Relaxed point defects in InAl6Cu7O14 (R-3)

Each is one defect in a periodic cell, named by the atoms that it adds and removes. Nearby atoms may have rearranged, and its site needn't be the most stable one. Unless it was free, the lattice is the bulk crystal's, which may come from another functional.

Al in place of one O atom (Al25Cu28In4O55, charge -3), loosely relaxed in r2SCAN:
112
Lattice="0 8.8992 5.6654 7.707 -4.4496 5.6654 7.707 4.4496 -5.6654" pbc="T T T"
In 7.789 4.708 -4.984
Cu 9.017 2.933 -2.812
Cu 5.717 4.1 -2.825
Cu 7.87 4.942 -2.388
O 6.491 1.421 -1.014
O 3.891 2.238 -1.01
O 11.516 2.241 -1.002
O 10.926 4.902 -0.97
O 5.711 7.058 -0.972
O 8.773 3.153 -0.916
O 6.048 4.153 -0.925
O 7.715 8.964 -0.909
O 8.267 6.027 -0.74
Al 12.623 0.989 -0.061
Al 2.28 1.905 -0.089
Al 4.917 0.949 -0.027
Al 9.933 1.955 -0.008
Al 7.128 2.905 0.019
Al 4.435 3.787 -0.03
Al 12.102 3.793 -0.027
Al 8.765 7.672 0.019
Al 6.101 8.662 -0.009
Al 8.275 10.524 -0.049
Al 9.339 4.751 0.074
Al 6.65 5.764 0.075
O 13.435 -0.356 0.95
O 3.368 0.606 0.856
O 10.957 0.662 0.909
O 5.498 2.512 0.948
O 13.117 2.564 0.869
O 2.838 3.597 0.855
O 6.61 10.236 0.949
O 5.898 -0.364 0.967
O 8.302 1.746 0.995
O 10.459 3.5 0.979
O 7.685 4.416 1.014
O 5.07 5.292 1.001
O 12.798 5.302 0.967
O 7.13 7.395 1.015
O 4.458 8.474 0.965
O 9.375 9.214 0.958
O 9.032 11.853 0.962
O 9.78 6.357 1.058
Al 0.815 2.265 2.184
Cu 13.892 2.375 2.741
Cu 8.853 -1.317 2.834
Cu 5.992 -0.322 2.806
Cu 10.953 0.569 2.75
Cu 2.691 0.849 2.775
Cu 8.305 1.682 2.83
Cu 5.55 2.585 2.798
Cu 2.772 3.546 2.796
Cu 10.377 3.585 2.814
Cu 4.954 5.328 2.847
Cu 12.764 5.384 2.818
Cu 2.166 6.312 2.804
Cu 7.134 7.274 2.838
Cu 4.444 8.34 2.807
Cu 12.132 8.335 2.81
Cu 9.447 9.253 2.796
Cu 6.549 10.297 2.796
Cu 7.697 4.434 2.871
Cu 9.876 6.391 2.875
O 6.028 -0.244 4.641
O 10.963 0.498 4.585
O 5.713 2.618 4.645
O 2.249 6.371 4.648
O 4.472 8.232 4.648
O 12.09 8.267 4.642
O 1.814 9.242 4.647
O 9.525 9.256 4.644
O 6.493 -3.045 4.662
O 8.791 -1.286 4.682
O 8.3 1.645 4.663
O 2.655 3.682 4.697
O 10.334 3.685 4.652
O 7.718 4.469 4.738
O 4.968 5.393 4.7
O 12.659 5.428 4.672
O 9.901 6.391 4.711
O 7.116 7.119 4.671
O 14.844 7.246 4.699
Al 7.075 -1.519 5.591
Al 9.344 0.304 5.608
Al 6.657 1.305 5.622
In 3.848 2.23 5.59
In 11.588 2.249 5.581
Al 11.011 5.163 5.648
Al 5.486 6.952 5.646
Al 13.228 7.022 5.596
Al 2.8 7.953 5.601
Al 10.517 7.955 5.637
In 7.712 8.899 5.636
Al 8.775 3.206 5.675
Al 6.097 4.184 5.681
Al 3.291 5.145 5.656
Al 8.288 6.002 5.686
O 7.712 0.102 6.49
O 9.763 1.895 6.616
O 7.155 2.898 6.631
O 4.488 3.993 6.642
O 9.369 4.76 6.627
O 6.642 5.74 6.635
O 3.89 6.673 6.578
O 11.555 6.692 6.569
O 8.939 7.502 6.653
Cu 11.574 6.688 8.446
Cu 7.709 0.021 8.478
Cu 7.173 2.854 8.518
Cu 9.39 4.754 8.49
Cu 6.6 5.739 8.502
Cu 3.846 6.675 8.456

Al in place of one O atom (Al25Cu28In4O55, charge +2, atomic moments summing to 0.8 μB), loosely relaxed in r2SCAN:
112
Lattice="0 8.8992 5.6654 7.707 -4.4496 5.6654 7.707 4.4496 -5.6654" pbc="T T T"
In 7.758 4.604 -5.258
Cu 8.894 3.076 -2.803
Cu 5.947 4.106 -2.816
Cu 8.115 5.589 -2.842
O 6.49 1.41 -1.007
O 3.916 2.235 -1.004
O 11.56 2.222 -0.967
O 8.792 3.158 -0.959
O 6.081 4.149 -0.973
O 10.936 4.92 -1.016
O 8.267 5.994 -0.952
O 5.693 7.017 -1.027
O 7.685 8.934 -0.9
Al 2.351 1.86 -0.217
Al 4.496 3.763 -0.063
Al 4.94 0.928 -0.015
Al 12.593 0.931 -0.023
Al 9.934 1.929 -0.001
Al 7.157 2.888 -0.002
Al 12.076 3.77 -0.011
Al 9.315 4.728 0.004
Al 6.668 5.717 -0.001
In 11.544 6.668 0.05
Al 8.753 7.639 -0.014
Al 6.079 8.625 0.024
Al 8.268 10.48 0.015
O 10.973 0.643 0.949
O 3.281 0.658 0.912
O 5.478 2.515 0.95
O 13.23 2.527 0.902
O 5.879 -0.37 0.965
O 13.497 -0.362 1.016
O 8.308 1.746 0.995
O 2.579 3.391 0.966
O 10.473 3.503 0.956
O 7.69 4.426 0.961
O 5.048 5.235 0.984
O 12.805 5.238 1
O 9.704 6.308 1.008
O 7.123 7.311 0.956
O 4.452 8.424 0.987
O 9.36 9.184 0.961
O 6.607 10.202 0.969
O 8.998 11.885 1.022
Al 1.036 3.19 2.042
Cu 8.83 -1.444 2.827
Cu 5.941 -0.296 2.792
Cu 10.967 0.516 2.794
Cu 3.239 0.599 2.787
Cu 8.261 1.641 2.833
Cu 5.57 2.56 2.806
Cu 13.375 2.562 2.775
Cu 10.389 3.546 2.807
Cu 7.709 4.418 2.838
Cu 5.042 5.36 2.838
Cu 12.646 5.35 2.846
Cu 2.102 6.27 2.833
Cu 7.135 7.224 2.803
Cu 4.432 8.322 2.833
Cu 12.139 8.335 2.847
Cu 9.433 9.21 2.804
Cu 6.553 10.229 2.811
Cu 3.198 3.621 2.886
Cu 15.111 4.876 2.934
Cu 9.81 6.33 2.851
O 5.998 -0.235 4.637
O 7.098 7.102 4.647
O 9.548 9.246 4.648
O 6.5 -3.108 4.661
O 8.742 -1.414 4.717
O 10.948 0.384 4.658
O 8.235 1.531 4.69
O 5.667 2.586 4.659
O 2.659 3.631 4.69
O 10.319 3.603 4.656
O 7.701 4.409 4.719
O 4.94 5.379 4.689
O 12.648 5.392 4.691
O 2.206 6.358 4.684
O 9.9 6.35 4.696
O 14.847 7.25 4.733
O 4.419 8.247 4.68
O 12.118 8.244 4.687
O 1.778 9.221 4.675
Al 6.971 -1.529 5.403
Al 9.322 0.284 5.528
Al 6.609 1.292 5.629
In 11.564 2.217 5.635
Al 5.479 6.934 5.645
Al 13.206 6.977 5.639
Al 2.8 7.903 5.631
Al 10.506 7.919 5.643
In 7.721 8.876 5.63
Al 8.756 3.169 5.681
Al 6.079 4.165 5.667
Al 3.28 5.124 5.675
Al 10.99 5.12 5.655
Al 8.276 5.966 5.658
O 7.735 -0.156 6.569
O 9.712 1.789 6.634
O 7.138 2.827 6.649
O 9.356 4.709 6.63
O 6.633 5.712 6.62
O 3.871 6.667 6.6
O 11.554 6.661 6.585
O 4.479 3.991 6.674
O 8.93 7.464 6.651
Cu 11.587 6.666 8.443
Cu 7.147 2.921 8.539
Cu 9.355 4.724 8.488
Cu 6.598 5.683 8.474
Cu 3.864 6.661 8.481

Al in place of one O atom (Al25Cu28In4O55, charge -2, atomic moments summing to 0.7 μB), loosely relaxed in r2SCAN:
112
Lattice="0 8.8992 5.6654 7.707 -4.4496 5.6654 7.707 4.4496 -5.6654" pbc="T T T"
In 7.786 4.689 -5.018
Cu 9.024 2.903 -2.813
Cu 5.694 4.076 -2.826
Cu 7.846 4.89 -2.389
O 6.485 1.428 -1.013
O 3.886 2.236 -1.009
O 11.54 2.248 -0.988
O 10.921 4.918 -0.98
O 5.723 7.051 -0.978
O 8.782 3.161 -0.925
O 6.051 4.156 -0.934
O 7.713 8.961 -0.919
O 8.271 6.022 -0.765
Al 12.629 0.979 -0.063
Al 2.263 1.927 -0.122
Al 4.907 0.959 -0.017
Al 9.94 1.956 -0.007
Al 7.13 2.904 0.019
Al 4.433 3.789 -0.027
Al 12.115 3.792 -0.018
Al 8.768 7.67 0.01
Al 6.104 8.665 -0.003
Al 8.275 10.52 -0.045
Al 9.34 4.753 0.076
Al 6.659 5.759 0.08
O 3.317 0.642 0.885
O 10.966 0.667 0.912
O 5.493 2.518 0.949
O 13.179 2.553 0.889
O 2.826 3.577 0.856
O 5.884 -0.35 0.967
O 13.442 -0.354 0.955
O 8.308 1.753 0.993
O 10.477 3.506 0.974
O 7.69 4.418 1.009
O 5.073 5.292 1
O 12.799 5.291 0.971
O 7.134 7.388 1.007
O 4.463 8.47 0.97
O 9.377 9.211 0.951
O 6.615 10.234 0.952
O 9.032 11.857 0.968
O 9.772 6.353 1.054
Al 0.8 2.242 2.222
Cu 8.864 -1.305 2.815
Cu 5.964 -0.304 2.803
Cu 10.955 0.581 2.756
Cu 2.865 0.76 2.782
Cu 8.304 1.682 2.831
Cu 13.713 2.434 2.764
Cu 5.556 2.585 2.802
Cu 2.752 3.559 2.788
Cu 10.396 3.579 2.814
Cu 4.964 5.336 2.846
Cu 12.764 5.374 2.824
Cu 2.16 6.325 2.809
Cu 7.135 7.279 2.834
Cu 4.435 8.349 2.815
Cu 12.14 8.341 2.812
Cu 9.449 9.242 2.793
Cu 6.547 10.288 2.798
Cu 7.7 4.431 2.869
Cu 9.87 6.385 2.872
O 6.024 -0.246 4.639
O 10.963 0.496 4.595
O 12.096 8.269 4.643
O 1.808 9.248 4.648
O 9.531 9.264 4.642
O 6.498 -3.049 4.654
O 8.792 -1.275 4.662
O 8.296 1.636 4.669
O 5.71 2.616 4.65
O 2.661 3.67 4.686
O 10.338 3.678 4.654
O 7.719 4.467 4.734
O 4.964 5.401 4.697
O 12.663 5.424 4.676
O 2.244 6.373 4.65
O 9.903 6.391 4.707
O 7.109 7.128 4.667
O 14.849 7.255 4.707
O 4.449 8.252 4.663
Al 7.092 -1.514 5.538
Al 9.343 0.308 5.615
Al 6.658 1.305 5.629
In 3.855 2.238 5.62
In 11.588 2.249 5.593
Al 11.01 5.162 5.648
Al 5.482 6.959 5.647
Al 13.228 7.019 5.599
Al 2.791 7.952 5.601
Al 10.518 7.956 5.634
In 7.707 8.907 5.632
Al 8.774 3.207 5.676
Al 6.1 4.189 5.679
Al 3.292 5.146 5.651
Al 8.287 6.004 5.678
O 7.707 0.074 6.497
O 9.759 1.891 6.623
O 7.154 2.894 6.636
O 4.49 4.003 6.646
O 9.369 4.761 6.627
O 6.642 5.747 6.631
O 3.885 6.681 6.582
O 11.557 6.691 6.571
O 8.939 7.508 6.641
Cu 11.568 6.678 8.444
Cu 7.713 0.022 8.476
Cu 7.174 2.86 8.523
Cu 9.384 4.756 8.488
Cu 6.599 5.737 8.493
Cu 3.862 6.682 8.462

Al in place of one Cu atom (Al25Cu27In4O56, charge +2), relaxed in r2SCAN:
112
Lattice="0 8.8992 5.6654 7.707 -4.4496 5.6654 7.707 4.4496 -5.6654" pbc="T T T"
Cu 8.849 3.137 -2.814
Cu 5.979 4.125 -2.826
Cu 8.285 6.117 -2.807
Cu 7.701 8.881 -2.816
O 6.482 1.404 -1.006
O 3.854 2.216 -0.959
O 11.559 2.237 -0.951
O 8.781 3.181 -0.956
O 6.056 4.149 -0.966
O 10.953 4.921 -1.001
O 5.72 7.038 -0.971
O 8.273 6.047 -0.937
O 7.699 8.871 -0.912
Al 6.651 5.687 -0.054
In 7.714 0.015 0.009
Al 4.902 0.956 -0.005
Al 12.615 0.97 -0.002
Al 2.229 1.94 0.001
Al 9.946 1.958 0.003
Al 7.137 2.898 -0.011
Al 4.417 3.751 -0.008
Al 12.142 3.774 0.003
Al 9.343 4.73 -0.008
Al 8.785 7.642 -0.001
Al 6.07 8.642 0.007
Al 8.27 10.447 0.012
O 5.886 -0.372 0.98
O 13.572 -0.355 0.993
O 3.291 0.639 0.956
O 10.984 0.652 0.956
O 0.612 1.766 1.006
O 8.317 1.785 1.008
O 5.51 2.517 0.958
O 13.217 2.524 0.966
O 2.785 3.505 0.963
O 10.482 3.521 0.965
O 7.706 4.461 0.962
O 5.095 5.268 1.006
O 12.796 5.275 1.005
O 9.724 6.327 1.018
O 4.466 8.43 1.01
O 9.358 9.188 0.969
O 6.617 10.18 0.97
O 8.929 11.937 1.004
O 7.135 7.304 1.095
Cu 3.857 -2.209 2.832
Cu 11.543 -2.211 2.824
Cu 8.846 -1.329 2.844
Cu 5.991 -0.339 2.843
Cu 3.28 0.567 2.812
Cu 10.989 0.56 2.808
Cu 5.573 2.524 2.808
Cu 13.316 2.563 2.824
Cu 2.705 3.543 2.812
Cu 10.435 3.54 2.813
Cu 7.728 4.41 2.828
Cu 4.993 5.328 2.837
Al 7.064 6.854 2.795
Cu 4.426 8.32 2.848
Cu 12.165 8.365 2.841
Cu 9.455 9.26 2.813
Cu 6.545 10.273 2.814
Cu 8.292 1.652 2.853
Cu 12.726 5.342 2.853
Cu 2.11 6.335 2.854
Cu 9.82 6.344 2.853
O 7.102 7.152 4.523
O 6.48 -3.032 4.649
O 5.703 2.594 4.65
O 8.794 -1.283 4.701
O 6.061 -0.286 4.7
O 10.964 0.451 4.66
O 8.289 1.583 4.704
O 2.636 3.636 4.661
O 10.335 3.642 4.656
O 7.717 4.465 4.695
O 4.949 5.403 4.676
O 12.635 5.388 4.705
O 2.198 6.371 4.705
O 9.895 6.383 4.692
O 14.803 7.119 4.66
O 4.429 8.24 4.69
O 12.126 8.256 4.692
O 1.838 9.251 4.658
O 9.533 9.264 4.656
In 11.559 2.222 5.641
Al 7.142 -1.542 5.661
Al 9.333 0.271 5.665
Al 6.665 1.264 5.661
In 3.871 2.23 5.664
Al 8.772 3.173 5.676
Al 6.093 4.171 5.665
Al 3.277 5.134 5.663
Al 10.994 5.131 5.661
Al 8.302 5.985 5.691
Al 5.453 6.96 5.672
Al 13.177 6.963 5.655
Al 2.789 7.939 5.662
Al 10.512 7.954 5.654
O 7.714 0.004 6.623
O 7.145 2.891 6.618
O 9.363 4.739 6.623
O 6.64 5.769 6.581
O 3.851 6.672 6.609
O 11.547 6.675 6.604
O 8.916 7.489 6.647
O 9.74 1.864 6.671
O 4.474 4.012 6.653
Cu 7.133 2.796 8.477
Cu 9.42 4.779 8.48
Cu 6.562 5.808 8.459
In 7.702 4.453 11.321

Al in place of one Cu atom (Al25Cu27In4O56, charge +1, atomic moments summing to 0.7 μB), relaxed in r2SCAN:
112
Lattice="0 8.8992 5.6654 7.707 -4.4496 5.6654 7.707 4.4496 -5.6654" pbc="T T T"
Cu 8.856 3.127 -2.819
Cu 5.979 4.121 -2.829
Cu 8.286 6.115 -2.815
Cu 7.706 8.893 -2.826
O 6.484 1.403 -1.004
O 3.855 2.217 -0.956
O 11.562 2.229 -0.951
O 8.791 3.165 -0.967
O 6.055 4.145 -0.978
O 10.954 4.911 -1.004
O 8.272 6.042 -0.954
O 5.713 7.036 -0.987
O 7.705 8.888 -0.931
In 7.713 0.012 0.028
Al 4.904 0.959 0
Al 12.614 0.965 0
Al 2.231 1.944 0.002
Al 9.946 1.953 0.001
Al 7.139 2.901 -0.015
Al 4.419 3.759 -0.009
Al 12.137 3.771 0.003
Al 9.336 4.726 -0.014
Al 6.65 5.69 -0.045
Al 8.775 7.64 -0.006
Al 6.079 8.634 0.001
Al 8.277 10.446 0.007
O 7.708 4.447 0.928
O 5.877 -0.363 0.995
O 13.577 -0.357 0.991
O 3.287 0.645 0.957
O 10.988 0.649 0.955
O 0.61 1.766 1.001
O 8.321 1.782 1.005
O 5.51 2.519 0.955
O 13.215 2.522 0.962
O 2.779 3.506 0.958
O 10.482 3.516 0.961
O 5.081 5.259 0.982
O 12.791 5.269 1.001
O 9.724 6.322 1.001
O 7.143 7.331 1.037
O 4.468 8.434 1.002
O 9.361 9.191 0.964
O 6.623 10.182 0.965
O 8.932 11.938 1
Cu 3.856 -2.216 2.833
Cu 11.554 -2.218 2.826
Cu 8.854 -1.329 2.849
Cu 3.28 0.568 2.811
Cu 10.983 0.56 2.807
Cu 5.578 2.546 2.809
Cu 13.307 2.563 2.817
Cu 2.708 3.55 2.81
Cu 10.421 3.547 2.812
Cu 7.706 4.455 2.825
Cu 12.717 5.346 2.849
Cu 5.025 5.355 2.841
Al 7.085 6.925 2.801
Cu 4.439 8.311 2.848
Cu 12.15 8.342 2.845
Cu 9.446 9.24 2.814
Cu 6.55 10.255 2.814
Cu 5.985 -0.332 2.85
Cu 8.29 1.666 2.853
Cu 2.126 6.339 2.851
Cu 9.783 6.34 2.852
O 7.104 7.163 4.592
O 6.479 -3.035 4.656
O 8.79 -1.284 4.703
O 6.059 -0.29 4.704
O 10.953 0.451 4.655
O 8.283 1.581 4.705
O 5.697 2.589 4.656
O 2.633 3.638 4.659
O 10.335 3.64 4.659
O 7.715 4.452 4.725
O 4.94 5.397 4.704
O 12.64 5.39 4.703
O 2.203 6.376 4.704
O 9.902 6.38 4.703
O 14.806 7.123 4.662
O 4.428 8.246 4.7
O 12.129 8.253 4.696
O 1.84 9.254 4.66
O 9.537 9.258 4.661
In 11.56 2.221 5.644
Al 7.14 -1.542 5.661
Al 9.331 0.274 5.661
Al 6.661 1.265 5.661
In 3.862 2.227 5.66
Al 8.765 3.179 5.676
Al 6.09 4.171 5.67
Al 3.284 5.133 5.661
Al 10.995 5.13 5.661
Al 8.293 5.986 5.689
Al 5.463 6.959 5.675
Al 13.181 6.958 5.656
Al 2.796 7.94 5.662
Al 10.512 7.945 5.656
O 7.711 0.002 6.618
O 7.139 2.877 6.627
O 9.369 4.74 6.63
O 6.635 5.758 6.605
O 3.85 6.675 6.615
O 11.558 6.674 6.608
O 9.734 1.865 6.667
O 4.468 4 6.663
O 8.93 7.486 6.66
Cu 7.131 2.787 8.48
Cu 9.434 4.778 8.482
Cu 6.559 5.798 8.47
In 7.706 4.452 11.321

In in place of one O atom (Al24Cu28In5O55, charge +1), loosely relaxed in r2SCAN:
112
Lattice="0 8.8992 5.6654 7.707 -4.4496 5.6654 7.707 4.4496 -5.6654" pbc="T T T"
In 7.77 4.627 -5.201
Cu 9 2.876 -2.805
Cu 5.751 4.043 -2.816
Cu 7.929 4.961 -2.662
O 6.512 1.41 -1.019
O 3.938 2.22 -1.036
O 11.555 2.24 -0.968
O 8.794 3.157 -0.965
O 6.056 4.157 -0.976
O 10.915 4.932 -1.022
O 5.705 7.043 -1.026
O 8.258 5.992 -0.923
O 7.692 8.967 -0.918
Al 2.377 1.91 -0.179
Al 4.949 0.946 -0.033
Al 12.605 0.955 -0.031
Al 9.94 1.941 0
Al 7.145 2.897 -0.008
Al 4.448 3.774 -0.036
Al 12.079 3.798 -0.021
Al 9.321 4.739 0.025
Al 6.654 5.733 0.017
Al 8.76 7.674 0.039
Al 6.086 8.655 0.001
Al 8.276 10.504 -0.013
O 3.302 0.667 0.913
O 10.97 0.661 0.942
O 5.507 2.519 0.936
O 13.211 2.556 0.911
O 2.804 3.468 0.882
O 5.883 -0.353 0.961
O 13.454 -0.361 1.002
O 8.316 1.765 0.994
O 10.471 3.518 0.952
O 7.692 4.433 0.96
O 5.071 5.276 0.981
O 12.775 5.278 0.978
O 9.723 6.332 1.008
O 7.131 7.342 0.962
O 4.462 8.444 0.974
O 9.376 9.195 0.961
O 6.614 10.222 0.954
O 9.031 11.853 1.01
In 0.886 2.806 2.61
Cu 5.924 -0.285 2.787
Cu 3.238 0.596 2.782
Cu 10.944 0.563 2.785
Cu 8.294 1.672 2.835
Cu 5.595 2.582 2.792
Cu 13.318 2.586 2.779
Cu 10.397 3.567 2.804
Cu 3.205 3.699 2.807
Cu 7.712 4.439 2.839
Cu 5.058 5.391 2.836
Cu 12.651 5.384 2.826
Cu 2.144 6.338 2.831
Cu 7.139 7.256 2.813
Cu 4.443 8.331 2.823
Cu 12.149 8.348 2.833
Cu 9.452 9.196 2.807
Cu 6.565 10.233 2.799
Cu 8.845 -1.415 2.871
Cu 9.836 6.352 2.851
O 5.967 -0.221 4.62
O 10.937 0.443 4.629
O 5.693 2.613 4.646
O 10.33 3.644 4.649
O 6.501 -3.051 4.678
O 8.277 1.585 4.681
O 2.676 3.663 4.674
O 7.715 4.449 4.718
O 4.962 5.404 4.689
O 12.652 5.419 4.676
O 2.229 6.376 4.674
O 9.9 6.379 4.699
O 7.115 7.127 4.657
O 14.855 7.288 4.731
O 4.435 8.256 4.675
O 12.112 8.265 4.67
O 1.806 9.252 4.679
O 9.545 9.254 4.65
O 8.755 -1.394 4.774
Al 6.989 -1.46 5.459
Al 9.322 0.279 5.636
Al 6.635 1.312 5.623
In 11.563 2.235 5.613
Al 10.997 5.139 5.648
Al 5.492 6.954 5.644
Al 13.212 7 5.623
Al 2.806 7.925 5.626
Al 10.512 7.938 5.647
In 3.851 2.247 5.661
Al 8.765 3.19 5.671
Al 6.097 4.189 5.669
Al 3.298 5.147 5.664
Al 8.287 5.99 5.673
In 7.731 8.891 5.656
O 7.656 -0.001 6.505
O 9.731 1.842 6.647
O 7.144 2.881 6.645
O 9.367 4.735 6.632
O 6.643 5.74 6.632
O 3.89 6.682 6.598
O 11.555 6.673 6.573
O 4.489 4.01 6.662
O 8.942 7.484 6.68
Cu 11.575 6.649 8.428
Cu 7.439 0.512 8.494
Cu 7.164 2.973 8.535
Cu 9.381 4.756 8.495
Cu 6.602 5.737 8.494
Cu 3.889 6.666 8.479

In in place of one O atom (Al24Cu28In5O55, charge +3), loosely relaxed in r2SCAN:
112
Lattice="0 8.8992 5.6654 7.707 -4.4496 5.6654 7.707 4.4496 -5.6654" pbc="T T T"
In 7.731 4.522 -5.388
In 8.516 6.707 -3.15
Cu 9.121 2.791 -2.826
Cu 5.582 4.051 -2.836
Cu 7.749 4.538 -2.387
O 6.517 1.427 -1.026
O 3.94 2.242 -1.031
O 11.572 2.241 -0.968
O 8.799 3.167 -0.985
O 6.056 4.173 -0.994
O 10.925 4.935 -1.032
O 8.275 6.037 -0.989
O 5.697 7.038 -1.037
O 7.706 8.932 -0.992
Al 2.388 1.933 -0.199
Al 4.961 0.954 -0.037
Al 12.598 0.957 -0.03
Al 9.947 1.937 0.008
Al 7.145 2.888 0.018
Al 4.449 3.786 -0.014
Al 12.086 3.801 -0.017
Al 9.342 4.748 0.029
Al 6.644 5.755 0.023
Al 8.762 7.673 0.017
Al 6.078 8.648 -0.015
Al 8.282 10.484 -0.034
O 3.29 0.684 0.914
O 5.503 2.533 0.938
O 13.227 2.549 0.915
O 2.765 3.466 0.931
O 10.475 3.52 0.947
O 7.7 4.46 0.926
O 7.139 7.349 0.941
O 9.37 9.205 0.935
O 6.64 10.205 0.931
O 5.882 -0.344 0.963
O 13.508 -0.342 0.994
O 10.981 0.659 0.951
O 8.322 1.771 0.997
O 5.067 5.274 0.984
O 12.781 5.274 0.98
O 9.72 6.341 0.988
O 4.464 8.446 0.969
O 9.008 11.906 0.999
Cu 5.954 -0.285 2.792
Cu 3.292 0.574 2.779
Cu 10.897 0.568 2.8
Cu 8.281 1.651 2.845
Cu 5.593 2.587 2.794
Cu 13.282 2.589 2.778
Cu 10.392 3.562 2.801
Cu 2.916 3.674 2.793
Cu 7.709 4.46 2.824
Cu 5.013 5.368 2.836
Cu 12.69 5.369 2.826
Cu 2.145 6.372 2.83
Cu 9.826 6.359 2.839
Cu 7.14 7.257 2.802
Cu 4.443 8.339 2.817
Cu 12.144 8.345 2.828
Cu 9.466 9.163 2.793
Cu 6.587 10.24 2.785
Cu 8.83 -1.409 2.87
O 5.99 -0.218 4.633
O 5.681 2.614 4.643
O 10.321 3.636 4.646
O 2.633 3.653 4.623
O 7.107 7.129 4.647
O 9.556 9.261 4.642
O 6.537 -3.053 4.699
O 10.925 0.428 4.652
O 8.262 1.553 4.701
O 7.707 4.447 4.708
O 4.94 5.404 4.682
O 12.656 5.407 4.67
O 2.22 6.39 4.672
O 9.902 6.381 4.689
O 14.85 7.243 4.697
O 4.426 8.273 4.67
O 12.127 8.268 4.673
O 1.781 9.277 4.698
O 8.751 -1.392 4.786
Al 6.995 -1.447 5.463
Al 6.627 1.32 5.638
In 11.552 2.236 5.623
Al 10.988 5.136 5.641
Al 3.297 5.154 5.65
Al 5.493 6.958 5.641
Al 13.201 6.977 5.61
Al 2.825 7.934 5.625
Al 10.511 7.933 5.643
In 7.732 8.891 5.642
Al 9.317 0.285 5.655
In 3.851 2.251 5.657
Al 8.754 3.194 5.668
Al 6.089 4.193 5.661
Al 8.283 5.991 5.666
O 7.677 -0.04 6.583
O 7.132 2.87 6.635
O 9.362 4.736 6.632
O 6.634 5.74 6.631
O 3.881 6.691 6.598
O 11.569 6.674 6.571
O 9.72 1.845 6.656
O 4.461 4.011 6.65
O 8.941 7.489 6.678
Cu 11.562 6.626 8.426
Cu 7.599 0.194 8.471
Cu 7.147 2.882 8.504
Cu 9.364 4.768 8.494
Cu 6.618 5.732 8.495
Cu 3.922 6.654 8.478

In in place of one O atom (Al24Cu28In5O55, charge -1), loosely relaxed in r2SCAN:
112
Lattice="0 8.8992 5.6654 7.707 -4.4496 5.6654 7.707 4.4496 -5.6654" pbc="T T T"
In 7.793 4.696 -4.972
In 8.493 6.811 -3.239
Cu 9.081 2.837 -2.826
Cu 5.638 4.047 -2.833
Cu 7.804 4.693 -2.333
O 6.487 1.433 -1.015
O 3.884 2.229 -1.008
O 11.553 2.251 -0.972
O 10.93 4.922 -0.998
O 5.716 7.052 -0.999
O 8.796 3.159 -0.93
O 6.046 4.156 -0.934
O 7.704 8.963 -0.922
O 8.274 6.016 -0.783
Al 2.255 1.918 -0.161
Al 12.633 0.964 -0.075
Al 8.269 10.528 -0.051
Al 4.907 0.962 -0.02
Al 9.947 1.95 0
Al 7.131 2.897 0.025
Al 4.428 3.782 -0.025
Al 12.122 3.787 -0.013
Al 8.766 7.674 0.019
Al 6.098 8.674 0.004
Al 9.341 4.746 0.078
Al 6.658 5.753 0.073
O 13.45 -0.347 0.946
O 3.283 0.661 0.921
O 10.974 0.668 0.92
O 5.489 2.517 0.95
O 13.221 2.545 0.917
O 2.817 3.544 0.875
O 9.377 9.205 0.946
O 5.879 -0.342 0.963
O 8.312 1.752 0.994
O 10.492 3.512 0.972
O 7.692 4.417 1.002
O 5.073 5.292 1
O 12.795 5.282 0.972
O 9.768 6.346 1.045
O 7.126 7.38 0.991
O 4.464 8.467 0.975
O 6.617 10.24 0.951
O 9.037 11.863 0.955
Cu 8.876 -1.304 2.806
Cu 5.943 -0.297 2.8
Cu 3.192 0.574 2.793
Cu 10.955 0.595 2.77
Cu 8.306 1.671 2.831
Cu 13.367 2.545 2.79
Cu 5.55 2.573 2.803
Cu 10.43 3.557 2.818
Cu 2.927 3.681 2.792
Cu 4.991 5.357 2.846
Cu 12.729 5.374 2.825
Cu 2.151 6.348 2.81
Cu 7.13 7.274 2.824
Cu 12.137 8.347 2.811
Cu 4.437 8.363 2.822
Cu 9.461 9.215 2.79
Cu 6.558 10.303 2.796
Cu 7.702 4.427 2.862
Cu 9.87 6.377 2.867
O 6.467 -3.035 4.625
O 6.015 -0.251 4.639
O 10.959 0.49 4.616
O 5.702 2.611 4.649
O 2.245 6.365 4.646
O 12.092 8.264 4.64
O 1.841 9.241 4.626
O 9.539 9.266 4.639
O 8.794 -1.277 4.658
O 8.291 1.622 4.672
O 2.674 3.664 4.675
O 10.341 3.664 4.655
O 7.717 4.463 4.725
O 4.962 5.405 4.693
O 12.657 5.421 4.676
O 9.903 6.386 4.701
O 7.107 7.131 4.656
O 14.842 7.242 4.685
O 4.443 8.264 4.672
Al 7.093 -1.526 5.481
Al 9.335 0.301 5.624
Al 6.655 1.302 5.621
In 3.86 2.245 5.644
In 11.578 2.251 5.621
Al 11.008 5.159 5.646
Al 5.483 6.964 5.644
Al 13.232 7.022 5.593
Al 2.786 7.944 5.586
Al 10.518 7.953 5.635
In 7.711 8.907 5.622
Al 8.77 3.204 5.667
Al 6.099 4.191 5.669
Al 3.294 5.149 5.652
Al 8.288 6.004 5.668
O 7.687 0.049 6.503
O 9.742 1.88 6.631
O 7.148 2.892 6.629
O 4.491 4.012 6.647
O 9.367 4.757 6.616
O 6.643 5.749 6.617
O 3.885 6.686 6.581
O 11.559 6.69 6.569
O 8.938 7.509 6.634
Cu 11.56 6.665 8.441
Cu 7.612 0.277 8.478
Cu 7.161 2.883 8.511
Cu 9.402 4.759 8.472
Cu 6.581 5.743 8.472
Cu 3.889 6.681 8.469
